Relaxed crystal structures

LiMg2Au (Fm-3m), relaxed in r2SCAN:
{"group": "Fm-3m", "cell": {"a": 6.532}, "sites": [["Li", "4b", 0.5, 0.5, 0.5], ["Au", "4a", 0, 0, 0], ["Mg", "8c", 0.25, 0.25, 0.25]]}

Mg2AgAu (Fm-3m), relaxed in r2SCAN:
{"group": "Fm-3m", "cell": {"a": 6.56}, "sites": [["Ag", "4b", 0.5, 0.5, 0.5], ["Au", "4a", 0, 0, 0], ["Mg", "8c", 0.25, 0.25, 0.25]]}

NaMg2Au (Fm-3m), relaxed in r2SCAN:
{"group": "Fm-3m", "cell": {"a": 6.773}, "sites": [["Na", "4b", 0.5, 0.5, 0.5], ["Au", "4a", 0, 0, 0], ["Mg", "8c", 0.25, 0.25, 0.25]]}

Li5Mg7Au4 (P-43m), relaxed in r2SCAN:
{"group": "P-43m", "cell": {"a": 6.507}, "sites": [["Li", "1a", 0, 0, 0], ["Mg", "1b", 0.5, 0.5, 0.5], ["Mg", "3c", 0, 0.5, 0.5], ["Mg", "3d", 0.5, 0, 0], ["Au", "4e", 0.2498, 0.2498, 0.2498], ["Li", "4e", 0.7593, 0.7593, 0.7593]]}

LiMg2Au (Fm-3m), relaxed in PBEsol:
{"group": "Fm-3m", "cell": {"a": 6.513}, "sites": [["Li", "4b", 0.5, 0.5, 0.5], ["Au", "4a", 0, 0, 0], ["Mg", "8c", 0.25, 0.25, 0.25]]}

LiMg2Au (F-43m), relaxed in r2SCAN:
{"group": "F-43m", "cell": {"a": 6.534}, "sites": [["Au", "4a", 0, 0, 0], ["Mg", "4b", 0.5, 0.5, 0.5], ["Mg", "4c", 0.25, 0.25, 0.25], ["Li", "4d", 0.75, 0.75, 0.75]]}

LiMg2Au (P63/mmc), relaxed in r2SCAN:
{"group": "P6_3/mmc", "cell": {"a": 4.573, "c": 8.388}, "sites": [["Au", "2c", "1/3", "2/3", 0.25], ["Li", "2b", 0, 0, 0.25], ["Mg", "4f", "1/3", "2/3", 0.5807]]}
